Relaxed structures from a DFT study of these cases:
- an O vacancy with added NH near the interface of amorphous Al2O3 on amorphous InGaZn4O7
- an O vacancy near the interface of amorphous Al2O3 on amorphous InGaZn4O7

They can include metastable forms and reference structures, such as a clean host or a free molecule. Learned potentials proposed many of the starting structures, and made any amorphous part.

A periodic cell (Al52Ga11HIn11NO154Zn44, charge +1, net moment 1 μB), relaxed in r2SCAN:
274
Lattice="11 0 0 0 11 0 0 0 25.5228" pbc="T T T"
Al 3.62 1.354 0.041
Zn 3.562 4.39 0.049
Zn 0.55 1.328 0.201
O 5.513 3.888 0.171
O 8.557 7.753 0.175
Al 10.68 4.574 0.353
Zn 2.247 6.966 0.375
Zn 10.511 7.897 0.439
Zn 5.086 8.638 0.384
Ga 6.641 0.5 0.518
O 7.001 9.73 0.585
In 7.558 5.816 0.666
O 3.204 8.842 0.791
Zn 8.609 2.31 1.417
O 2.984 5.597 1.44
O 6.004 7.198 1.432
O 3.947 1.874 1.701
O 10.413 1.555 1.826
O 6.869 1.364 2.125
O 7.748 3.983 2.06
O 10.841 4.468 2.144
O 0.866 7.601 2.086
In 7.735 8.45 2.126
In 5.694 3.191 2.273
Zn 4.455 6.516 2.379
Zn 1.344 5.695 2.573
O 8.686 6.597 2.565
Zn 2.357 8.891 2.621
Zn 10.682 10.891 2.776
Ga 3.042 0.952 3.039
O 9.528 9.351 2.969
O 1.655 10.678 3.026
Zn 0.316 2.771 3.167
O 4.858 4.871 3.317
Zn 10.472 7.666 3.51
In 8.926 4.812 3.635
O 3.788 7.905 3.617
O 6.945 9.581 3.665
O 2.144 2.421 3.802
O 4.387 10.977 3.816
Zn 6.303 0.616 3.851
O 5.473 2.502 4.385
O 1.935 5.464 4.441
Zn 5.252 8.954 4.442
Ga 8.641 10.009 4.619
O 10.178 3.363 4.706
In 3.411 3.841 4.652
O 10.275 0.163 4.787
Zn 5.729 5.752 4.819
O 0.926 8.387 4.831
O 9.936 6.321 5.034
Zn 2.603 7.293 5.066
Zn 1.053 10.342 5.099
O 7.549 5.008 5.271
O 7.662 0.439 5.363
O 6.339 7.382 5.569
Zn 4.285 0.536 5.689
In 0.356 4.83 5.734
O 8.9 8.65 5.85
Zn 9.408 1.576 5.907
Ga 8.115 6.853 5.909
O 4.634 4.66 6.078
O 2.422 0.227 6.159
In 6.434 3.24 6.177
O 5.04 9.763 6.206
O 1.809 3.571 6.624
In 10.763 7.97 6.571
O 3.258 7.718 6.823
Zn 6.628 10.799 6.908
O 5.385 1.46 7.039
Zn 1.493 1.642 6.973
O 8.178 2.471 7.155
Zn 5.338 8.15 7.238
O 0.546 6.167 7.416
Zn 2.829 9.604 7.38
O 0.804 9.43 7.545
O 10.687 1.482 7.576
O 8.682 6.833 7.735
Zn 4.662 5.147 7.939
O 6.215 4.045 8.215
Zn 2.299 6.826 8.205
O 6.729 9.617 8.432
Zn 9.678 2.864 8.534
Ga 1.948 3.825 8.478
O 5.564 6.769 8.549
Zn 4.223 1.19 8.564
Zn 0.033 10.837 8.589
O 2.535 2.107 8.839
Zn 6.959 2.356 8.792
Zn 7.27 5.618 8.838
Zn 10.205 5.721 8.909
O 3.834 10.301 8.924
O 3.08 5.129 9.061
In 8.316 8.471 9.102
O 0.373 3.999 9.387
O 8.762 4.463 9.359
O 9.469 10.127 9.632
O 5.647 1.425 9.949
O 2.385 7.669 9.884
O 8.541 2.038 10.085
Zn 5.647 10.227 10.06
O 10.387 7.156 10.213
O 1.124 10.964 10.229
O 7.498 7.074 10.42
Zn 5.509 7.298 10.406
In 2.805 9.598 10.666
Ga 8.494 0.337 10.751
In 2.111 1.698 10.91
Zn 3.445 5.206 11.049
Ga 1.026 7.256 11.021
Ga 8.397 3.685 11.104
Zn 0.368 4.388 11.338
O 4.723 8.842 11.261
Zn 10.723 9.91 11.291
O 7.105 10.382 11.349
Ga 5.327 2.507 11.395
O 3.624 3.243 11.424
O 6.585 3.876 11.416
Zn 8.941 6.936 11.724
O 3.441 0.328 11.788
O 9.58 4.943 11.843
O 4.901 6.125 11.949
O 1.641 5.769 12.011
O 1.147 8.81 12.001
O 9.704 0.316 12.141
O 0.673 2.631 12.119
O 9.345 8.633 12.622
Zn 6.421 5.289 12.809
O 8.516 2.67 12.936
Ga 10.172 1.843 12.994
Zn 4.705 7.838 12.981
Zn 7.703 9.589 13.002
H 3.09 4.162 13.092
O 5.556 1.657 13.173
Al 4.039 0.515 13.397
O 7.975 6.202 13.634
Zn 10.966 8.66 13.65
Zn 9.658 5.273 13.783
O 2.962 7.535 13.858
Al 1.898 6.107 13.97
Ga 7.146 2.399 14.124
N 2.794 4.382 14.055
O 6.323 8.342 14.091
Zn 1.474 2.719 14.165
O 0.168 6.769 14.195
O 3.06 1.631 14.275
Zn 4.409 3.06 14.318
O 4.198 9.998 14.344
O 0.127 1.306 14.42
O 10.795 3.923 14.428
O 6.205 4.041 14.391
O 7.194 10.674 14.595
O 1.229 9.673 14.788
Al 2.827 8.921 14.927
Al 7.553 7.324 14.965
Al 5.775 9.781 15.249
Al 0.355 0.025 15.54
O 7.824 1.897 15.79
O 9.021 7.844 15.842
O 1.735 5.897 15.887
O 9.711 10.432 15.941
Al 8.117 0.179 15.987
O 4.312 5.671 15.985
Al 0.157 6.758 16.009
Al 5.924 4.799 16.08
Al 10.872 3.898 16.169
Al 2.972 4.428 16.2
O 6.755 6.412 16.217
O 1.573 3.229 16.27
O 4.605 3.235 16.267
O 5.333 0.176 16.566
O 10.114 5.488 16.634
O 3.152 8.372 16.567
O 6.343 8.909 16.693
O 0.915 0.537 17.042
O 7.424 4.195 16.989
O 0.34 8.218 17.035
Al 9.725 8.979 16.966
Al 4.878 1.764 17.212
O 9.901 2.957 17.23
Al 3.534 6.519 17.429
Al 8.011 2.575 17.517
Al 1.642 1.975 17.554
Al 8.593 5.372 17.592
O 7.742 10.975 17.729
Al 6.432 7.463 17.79
Al 1.913 8.66 17.834
O 3.051 4.771 17.95
O 3.299 1.52 17.981
Al 6.086 10.236 17.985
O 6.228 2.349 18.243
O 5.045 6.531 18.422
O 7.794 6.613 18.568
O 2.424 7.209 18.629
O 9.5 9.426 18.671
O 2.222 10.039 18.841
O 1.116 2.947 18.925
O 8.844 1.887 19.04
Al 10.23 3.082 19.107
O 9.173 4.57 19.133
O 5.964 8.809 19.078
Al 8.955 0.131 19.236
O 5.111 0.148 19.327
Al 3.343 0.323 19.283
Al 2.525 4.201 19.516
Al 5.776 3.108 19.752
O 3.97 3.12 20.105
O 6.47 4.706 20.073
O 1.13 5.301 20.074
Al 5.197 5.933 20.088
O 0.732 8.408 20.146
Al 10.005 8.5 20.073
Al 8.182 5.629 20.181
O 10.685 0.251 20.271
Al 2.019 6.967 20.342
Al 1.184 10.14 20.439
O 9.341 6.99 20.481
O 3.569 5.585 20.634
Al 5.04 8.643 20.584
O 7.769 10.814 20.556
O 2.455 0.411 20.808
Al 6.122 0.35 20.883
O 10.541 3.027 20.942
O 3.308 8.34 20.983
O 5.921 2.074 21.17
O 5.857 7.159 21.194
Al 0.566 4.369 21.431
Al 10.747 1.429 21.677
O 9.525 9.187 21.651
O 5.296 9.99 21.663
Al 4.262 2.634 21.856
O 2.19 3.764 22.038
O 8.368 5.553 22.046
O 1.83 6.643 22.147
Al 9.03 7.3 22.207
Al 8.414 10.485 22.233
O 0.954 10.063 22.374
O 9.236 1.133 22.528
Al 3.285 5.339 22.518
Al 2.353 0.318 22.601
O 3.966 1.149 22.777
O 4.716 4.091 22.814
Al 2.97 8.073 22.76
O 1.07 1.617 22.941
O 6.84 0.319 22.991
O 10.785 4.809 22.973
O 7.629 7.946 23.011
Al 5.974 7.221 23.095
O 4.209 6.832 23.164
O 10.436 7.494 23.293
O 7.549 3.378 23.402
Al 8.953 4.578 23.354
Al 10.619 9.31 23.393
Al 5.07 10.564 23.395
O 3.259 9.846 23.499
Al 7.898 1.659 23.556
Al 0.818 6.354 23.67
Al 1.643 3.265 23.777
O 8.967 9.95 23.904
Al 6.037 4.218 24.006
O 2.276 5.09 24.091
O 5.751 8.87 24.1
O 6.533 5.881 24.217
O 1.936 7.866 24.238
Al 7.7 8.893 24.563
O 3.027 2.74 24.751
Al 2.12 9.57 25.024
O 5.048 0.414 25.089
O 0.397 3.158 25.113
O 9.07 4.727 25.136
O 0.296 9.541 25.105
O 8.013 1.472 25.281
O 0.341 6.141 25.437
O 2.176 0.324 25.508

A periodic cell (Al52Ga11HIn11NO154Zn44, charge +1, net moment 1 μB), relaxed in r2SCAN:
274
Lattice="11 0 0 0 11 0 0 0 25.5228" pbc="T T T"
Al 3.633 1.359 0.046
Zn 3.572 4.394 0.052
Zn 0.563 1.332 0.211
O 5.524 3.892 0.177
O 8.57 7.755 0.181
Al 10.693 4.576 0.356
Zn 2.255 6.973 0.387
Zn 10.524 7.899 0.442
Zn 5.097 8.64 0.388
Ga 6.655 0.502 0.522
O 7.014 9.732 0.592
In 7.57 5.816 0.671
O 3.217 8.847 0.8
Zn 8.624 2.309 1.428
O 2.995 5.598 1.444
O 6.016 7.197 1.437
O 3.955 1.875 1.707
O 10.425 1.551 1.837
O 6.881 1.363 2.132
O 7.758 3.982 2.067
O 10.853 4.467 2.147
O 0.877 7.598 2.088
In 7.747 8.449 2.132
In 5.703 3.189 2.28
Zn 4.469 6.511 2.384
Zn 1.356 5.692 2.581
O 8.703 6.597 2.573
Zn 2.365 8.889 2.634
Zn 10.699 10.889 2.798
Ga 3.05 0.946 3.045
O 9.536 9.349 2.981
O 1.665 10.674 3.038
Zn 0.331 2.771 3.171
O 4.869 4.867 3.328
Zn 10.481 7.659 3.511
In 8.938 4.809 3.642
O 3.795 7.895 3.625
O 6.951 9.565 3.678
Zn 6.319 0.601 3.848
O 2.156 2.419 3.807
O 4.404 10.967 3.808
O 5.473 2.49 4.394
O 1.942 5.452 4.448
Zn 5.25 8.952 4.449
Ga 8.65 9.994 4.633
O 10.19 3.358 4.71
In 3.421 3.836 4.661
O 10.282 0.151 4.803
Zn 5.733 5.751 4.835
O 0.935 8.37 4.828
O 9.946 6.31 5.047
Zn 2.611 7.279 5.074
Zn 1.053 10.323 5.148
O 7.555 5.003 5.273
O 7.663 0.421 5.372
O 6.349 7.378 5.585
Zn 4.305 0.554 5.674
In 0.366 4.819 5.748
Zn 9.42 1.567 5.911
Ga 8.125 6.841 5.92
O 8.912 8.636 5.866
O 2.448 0.243 6.149
O 4.643 4.652 6.092
In 6.445 3.234 6.178
O 5.006 9.751 6.216
O 1.82 3.573 6.647
In 10.779 7.953 6.576
O 3.267 7.689 6.835
Zn 6.618 10.776 6.903
O 5.401 1.449 7.046
Zn 1.51 1.641 6.977
O 8.194 2.467 7.149
Zn 5.348 8.128 7.248
Zn 2.881 9.599 7.35
O 0.556 6.157 7.434
O 0.831 9.454 7.482
O 10.703 1.479 7.579
O 8.685 6.808 7.746
Zn 4.666 5.119 7.962
O 6.226 4.022 8.22
Zn 2.323 6.797 8.224
O 6.711 9.581 8.416
Zn 9.695 2.852 8.537
Ga 1.962 3.812 8.505
Zn 4.234 1.174 8.568
O 5.571 6.743 8.565
Zn 0.052 10.822 8.574
O 2.545 2.086 8.844
Zn 6.974 2.329 8.78
Zn 7.281 5.59 8.845
Zn 10.226 5.704 8.931
O 3.837 10.287 8.931
O 3.099 5.104 9.106
In 8.289 8.44 9.101
O 0.393 3.987 9.422
O 8.782 4.442 9.361
O 9.471 10.09 9.589
O 5.67 1.398 9.944
O 2.381 7.64 9.9
O 8.554 2.012 10.079
Zn 5.635 10.194 10.054
O 10.407 7.131 10.24
O 1.123 10.935 10.224
O 7.499 7.04 10.436
Zn 5.501 7.246 10.428
Ga 8.491 0.298 10.706
In 2.803 9.57 10.667
In 2.124 1.663 10.913
Ga 8.415 3.661 11.102
Zn 3.44 5.121 11.128
Ga 1.045 7.217 11.055
Zn 10.712 9.844 11.246
O 4.721 8.806 11.257
O 7.115 10.329 11.314
Ga 5.354 2.485 11.385
O 3.642 3.184 11.43
O 6.601 3.867 11.401
Zn 0.377 4.353 11.381
Zn 8.956 6.923 11.731
O 3.452 0.29 11.788
O 9.586 4.923 11.853
O 4.901 6.093 12.009
O 1.15 8.793 12.002
O 9.69 0.252 12.105
O 0.664 2.573 12.119
O 1.646 5.734 12.074
O 9.351 8.62 12.624
Zn 6.482 5.277 12.798
O 8.53 2.652 12.933
Ga 10.152 1.765 12.955
Zn 4.708 7.857 12.993
Zn 7.717 9.591 12.995
O 5.572 1.65 13.166
Al 4.05 0.523 13.391
H 3.893 5.182 13.575
O 8.006 6.204 13.645
Zn 10.972 8.702 13.654
Zn 9.681 5.269 13.794
O 2.955 7.582 13.868
Al 1.886 6.149 14.004
Ga 7.154 2.389 14.125
Zn 1.445 2.66 14.123
N 3.157 4.687 14.1
O 6.336 8.349 14.089
O 3.058 1.656 14.227
Zn 4.369 3.085 14.232
O 0.186 6.835 14.228
O 6.242 4.037 14.38
O 10.974 4.065 14.414
O 4.21 10.019 14.353
O 10.998 1.338 14.47
O 7.211 10.681 14.59
O 1.232 9.731 14.779
Al 2.824 8.966 14.934
Al 7.565 7.332 14.967
Al 5.789 9.792 15.246
Al 0.33 0.051 15.553
O 7.837 1.899 15.796
O 1.753 5.911 15.925
O 9.013 7.854 15.866
Al 8.119 0.181 15.998
O 4.341 5.696 15.987
Al 0.174 6.79 16.029
O 9.708 10.432 15.972
Al 5.962 4.79 16.058
O 1.649 3.236 16.23
O 4.627 3.246 16.234
Al 10.951 3.951 16.153
Al 3.033 4.424 16.242
O 6.757 6.418 16.21
O 5.357 0.19 16.561
O 10.14 5.516 16.642
O 3.147 8.396 16.57
O 6.337 8.915 16.693
O 0.938 0.559 17.038
O 7.46 4.21 16.973
O 0.347 8.249 17.047
Al 9.72 8.983 16.987
Al 4.908 1.783 17.195
O 9.957 3.001 17.2
Al 3.529 6.552 17.427
Al 1.678 1.994 17.532
Al 8.052 2.598 17.497
Al 8.623 5.385 17.591
O 7.748 10.967 17.739
Al 6.442 7.47 17.786
Al 1.916 8.687 17.846
O 3.331 1.536 17.971
O 3.092 4.789 17.97
Al 6.093 10.242 17.988
O 6.253 2.371 18.232
O 5.047 6.553 18.418
O 7.806 6.618 18.564
O 2.425 7.228 18.633
O 9.509 9.433 18.689
O 2.237 10.063 18.849
O 1.151 2.969 18.903
O 8.893 1.891 18.995
Al 10.269 3.098 19.083
O 9.188 4.574 19.13
O 5.982 8.818 19.083
Al 8.969 0.14 19.233
O 5.126 0.16 19.332
Al 3.36 0.349 19.286
Al 2.548 4.212 19.53
Al 5.793 3.115 19.746
O 3.988 3.121 20.109
O 6.482 4.717 20.066
O 1.144 5.312 20.074
Al 5.208 5.945 20.081
Al 10.021 8.511 20.086
Al 8.195 5.636 20.179
O 0.748 8.424 20.152
O 10.701 0.259 20.277
Al 2.03 6.98 20.347
Al 1.2 10.156 20.446
O 9.354 6.998 20.483
O 3.583 5.59 20.635
Al 5.056 8.651 20.588
O 7.792 10.838 20.562
O 2.472 0.428 20.814
Al 6.14 0.358 20.885
O 10.567 3.033 20.924
O 3.324 8.347 20.987
O 5.945 2.084 21.168
O 5.871 7.164 21.195
Al 0.577 4.379 21.43
Al 10.764 1.442 21.676
O 9.538 9.195 21.661
O 5.317 9.997 21.667
Al 4.29 2.638 21.858
O 2.201 3.776 22.035
O 8.381 5.556 22.044
O 1.845 6.65 22.151
Al 9.043 7.303 22.211
Al 8.433 10.5 22.239
O 0.971 10.071 22.381
O 9.255 1.147 22.537
Al 3.299 5.344 22.52
Al 2.37 0.327 22.607
O 3.988 1.154 22.78
O 4.73 4.096 22.818
Al 2.986 8.079 22.765
O 1.086 1.627 22.941
O 6.857 0.328 22.997
O 10.795 4.812 22.973
O 7.644 7.946 23.017
Al 5.988 7.223 23.098
O 4.224 6.835 23.166
O 10.451 7.498 23.294
O 7.561 3.384 23.409
Al 8.963 4.585 23.358
Al 10.633 9.316 23.397
Al 5.087 10.569 23.4
O 3.276 9.852 23.503
Al 7.914 1.668 23.565
Al 0.834 6.359 23.674
Al 1.657 3.27 23.777
O 8.98 9.957 23.91
Al 6.048 4.222 24.013
O 2.288 5.093 24.092
O 5.766 8.874 24.105
O 6.546 5.884 24.221
O 1.953 7.869 24.243
Al 7.714 8.896 24.567
O 3.042 2.743 24.752
Al 2.134 9.574 25.029
O 5.062 0.419 25.094
O 0.412 3.16 25.116
O 9.083 4.732 25.14
O 0.31 9.542 25.109
O 8.027 1.478 25.29
O 0.354 6.143 25.439
O 2.188 0.329 25.509

A periodic cell (Al52Ga11HIn11NO154Zn44, charge +1, net moment 1 μB), relaxed in r2SCAN:
274
Lattice="11 0 0 0 11 0 0 0 25.5228" pbc="T T T"
O 2.186 0.317 0.003
Al 3.629 1.348 0.052
Zn 3.575 4.386 0.051
Zn 0.561 1.323 0.204
O 5.524 3.883 0.173
O 8.569 7.75 0.178
Al 10.691 4.571 0.358
Zn 2.263 6.958 0.372
Zn 10.524 7.895 0.439
Zn 5.098 8.635 0.386
Ga 6.652 0.498 0.519
O 7.012 9.728 0.587
In 7.569 5.815 0.666
O 3.216 8.835 0.794
Zn 8.621 2.308 1.419
O 2.998 5.593 1.445
O 6.018 7.197 1.438
O 3.961 1.869 1.71
O 10.425 1.555 1.832
O 6.88 1.363 2.127
O 7.761 3.984 2.064
O 10.854 4.468 2.15
O 0.877 7.601 2.092
In 7.75 8.451 2.127
In 5.707 3.191 2.275
Zn 4.467 6.514 2.383
Zn 1.357 5.698 2.578
O 8.701 6.6 2.572
Zn 2.37 8.889 2.623
Zn 10.704 10.892 2.781
O 9.543 9.355 2.97
O 1.671 10.674 3.04
Ga 3.054 0.95 3.05
Zn 0.326 2.771 3.171
O 4.871 4.87 3.325
Zn 10.484 7.667 3.515
In 8.938 4.815 3.64
O 3.804 7.906 3.624
O 6.96 9.587 3.666
O 2.155 2.421 3.808
O 4.4 10.977 3.831
Zn 6.315 0.617 3.854
O 5.49 2.501 4.388
O 1.95 5.471 4.447
Zn 5.271 8.952 4.444
Ga 8.658 10.014 4.615
O 10.189 3.364 4.712
In 3.419 3.843 4.656
O 10.291 0.167 4.79
Zn 5.737 5.756 4.827
O 0.937 8.384 4.842
O 9.948 6.319 5.042
Zn 2.618 7.303 5.075
Zn 1.062 10.339 5.12
O 7.559 5.015 5.276
O 7.682 0.445 5.366
O 6.345 7.384 5.583
Zn 4.303 0.531 5.704
In 0.37 4.832 5.738
O 8.91 8.652 5.84
Zn 9.425 1.579 5.91
Ga 8.124 6.86 5.916
O 4.645 4.657 6.083
O 2.44 0.228 6.172
In 6.448 3.242 6.173
O 5.082 9.77 6.206
O 1.824 3.574 6.626
In 10.765 7.97 6.578
O 3.281 7.743 6.832
Zn 6.66 10.804 6.918
O 5.405 1.461 7.049
Zn 1.507 1.645 6.982
O 8.188 2.473 7.155
Zn 5.359 8.175 7.258
O 0.567 6.174 7.418
Zn 2.811 9.611 7.41
O 0.792 9.457 7.529
O 10.697 1.49 7.577
O 8.703 6.853 7.74
Zn 4.676 5.143 7.944
O 6.236 4.052 8.213
Zn 2.321 6.826 8.203
O 6.746 9.597 8.434
Zn 9.691 2.873 8.538
Ga 1.961 3.831 8.481
O 5.577 6.769 8.547
Zn 4.233 1.194 8.571
Zn 0.033 10.849 8.608
O 2.546 2.112 8.843
Zn 6.969 2.357 8.793
Zn 7.285 5.631 8.845
Zn 10.219 5.729 8.909
O 3.854 10.303 8.928
O 3.093 5.138 9.062
In 8.36 8.484 9.139
O 0.382 4.008 9.38
O 8.773 4.476 9.352
O 9.487 10.154 9.667
O 2.377 7.706 9.864
O 5.661 1.421 9.951
O 8.545 2.051 10.078
Zn 5.676 10.233 10.066
O 10.382 7.175 10.205
O 1.145 10.976 10.233
O 7.508 7.078 10.424
Zn 5.521 7.301 10.406
In 2.824 9.611 10.68
Ga 8.521 0.37 10.795
In 2.12 1.709 10.925
Ga 1.026 7.282 11.007
Ga 8.399 3.692 11.102
Zn 3.453 5.205 11.061
Zn 0.382 4.402 11.333
O 4.745 8.851 11.259
Ga 5.343 2.509 11.397
O 3.64 3.242 11.414
O 6.583 3.897 11.391
Zn 10.754 9.978 11.35
O 7.131 10.386 11.355
Zn 8.948 6.942 11.739
O 3.449 0.335 11.808
O 9.591 4.946 11.835
O 4.911 6.138 11.94
O 1.655 5.789 11.982
O 1.159 8.822 12.008
O 0.696 2.659 12.126
O 9.733 0.388 12.174
O 9.363 8.649 12.625
Zn 6.423 5.291 12.806
O 8.483 2.669 12.91
Zn 4.721 7.843 12.985
Zn 7.714 9.587 13.012
Ga 10.183 1.936 13.065
H 3.044 4.132 13.08
O 5.572 1.66 13.165
Al 4.07 0.508 13.412
O 7.983 6.209 13.619
Zn 10.981 8.628 13.658
Zn 9.652 5.256 13.783
O 2.976 7.526 13.85
N 2.754 4.352 14.041
Al 1.922 6.092 13.957
Ga 7.139 2.408 14.125
O 6.338 8.33 14.099
Zn 1.522 2.692 14.171
O 0.167 6.718 14.174
O 3.115 1.603 14.331
Zn 4.4 3.092 14.305
O 4.218 9.974 14.341
O 0.208 1.251 14.384
O 10.643 3.78 14.406
O 6.209 4.053 14.388
O 7.201 10.662 14.599
O 1.237 9.627 14.811
Al 2.846 8.9 14.934
Al 7.57 7.313 14.968
Al 5.789 9.766 15.258
Al 0.376 10.998 15.54
O 7.827 1.891 15.78
O 9.056 7.819 15.832
O 1.742 5.904 15.872
O 9.722 10.418 15.937
Al 8.132 0.176 15.982
O 4.322 5.674 15.993
Al 0.148 6.733 15.999
Al 10.818 3.831 16.141
Al 5.921 4.789 16.088
Al 2.956 4.444 16.171
O 6.785 6.395 16.225
O 1.543 3.233 16.257
O 4.616 3.238 16.26
O 5.337 0.158 16.569
O 10.107 5.442 16.6
O 3.174 8.36 16.575
O 6.383 8.902 16.699
O 0.915 0.532 17.044
O 7.418 4.172 17.002
O 0.346 8.186 17.044
Al 9.741 8.964 16.965
Al 4.873 1.758 17.192
O 9.886 2.904 17.242
Al 3.556 6.507 17.437
Al 1.64 1.975 17.543
Al 7.997 2.545 17.531
Al 8.589 5.357 17.581
O 7.753 10.994 17.728
Al 6.448 7.455 17.798
Al 1.923 8.64 17.834
O 3.047 4.761 17.933
O 3.298 1.516 17.97
Al 6.1 10.233 17.989
O 6.218 2.328 18.241
O 5.064 6.518 18.43
O 7.811 6.604 18.57
O 2.444 7.197 18.636
O 9.501 9.42 18.667
O 2.225 10.027 18.835
O 1.117 2.94 18.92
O 8.828 1.889 19.077
Al 10.228 3.069 19.113
O 9.192 4.567 19.124
O 5.975 8.803 19.078
Al 8.96 0.13 19.243
O 5.11 0.133 19.33
Al 3.344 0.316 19.272
Al 2.526 4.191 19.499
Al 5.777 3.099 19.748
O 3.971 3.117 20.1
O 6.483 4.694 20.075
O 1.145 5.29 20.079
Al 5.212 5.924 20.097
O 0.74 8.399 20.144
Al 10.012 8.494 20.07
Al 8.2 5.619 20.178
O 10.69 0.243 20.268
Al 2.033 6.958 20.346
Al 1.191 10.131 20.434
O 9.353 6.983 20.482
O 3.582 5.581 20.639
Al 5.048 8.639 20.585
O 7.769 10.801 20.557
O 2.459 0.406 20.801
Al 6.122 0.344 20.881
O 10.554 3.019 20.947
O 3.316 8.336 20.987
O 5.919 2.067 21.169
O 5.868 7.155 21.198
Al 0.583 4.357 21.435
Al 10.756 1.42 21.679
O 9.532 9.18 21.65
O 5.304 9.983 21.668
Al 4.259 2.633 21.854
O 2.207 3.752 22.047
O 8.382 5.545 22.046
O 1.841 6.636 22.151
Al 9.04 7.294 22.207
Al 8.418 10.477 22.233
O 0.962 10.057 22.37
O 9.242 1.124 22.527
Al 3.297 5.334 22.521
Al 2.361 0.311 22.595
O 3.97 1.145 22.777
O 4.726 4.086 22.817
Al 2.98 8.069 22.763
O 1.077 1.608 22.946
O 6.847 0.315 22.997
O 10.8 4.801 22.976
O 7.64 7.938 23.015
Al 5.984 7.217 23.098
O 4.219 6.828 23.169
O 10.446 7.488 23.294
O 7.561 3.373 23.405
Al 8.967 4.571 23.356
Al 10.628 9.305 23.39
Al 5.078 10.562 23.398
O 3.266 9.844 23.503
Al 7.908 1.653 23.557
Al 0.828 6.349 23.672
Al 1.654 3.257 23.783
O 8.976 9.945 23.904
Al 6.049 4.212 24.007
O 2.288 5.085 24.097
O 5.762 8.866 24.104
O 6.542 5.876 24.22
O 1.946 7.862 24.24
Al 7.71 8.889 24.564
O 3.035 2.733 24.761
Al 2.13 9.567 25.028
O 5.057 0.411 25.093
O 0.407 3.153 25.119
O 9.082 4.725 25.138
O 0.306 9.538 25.103
O 8.026 1.469 25.283
O 0.353 6.138 25.441
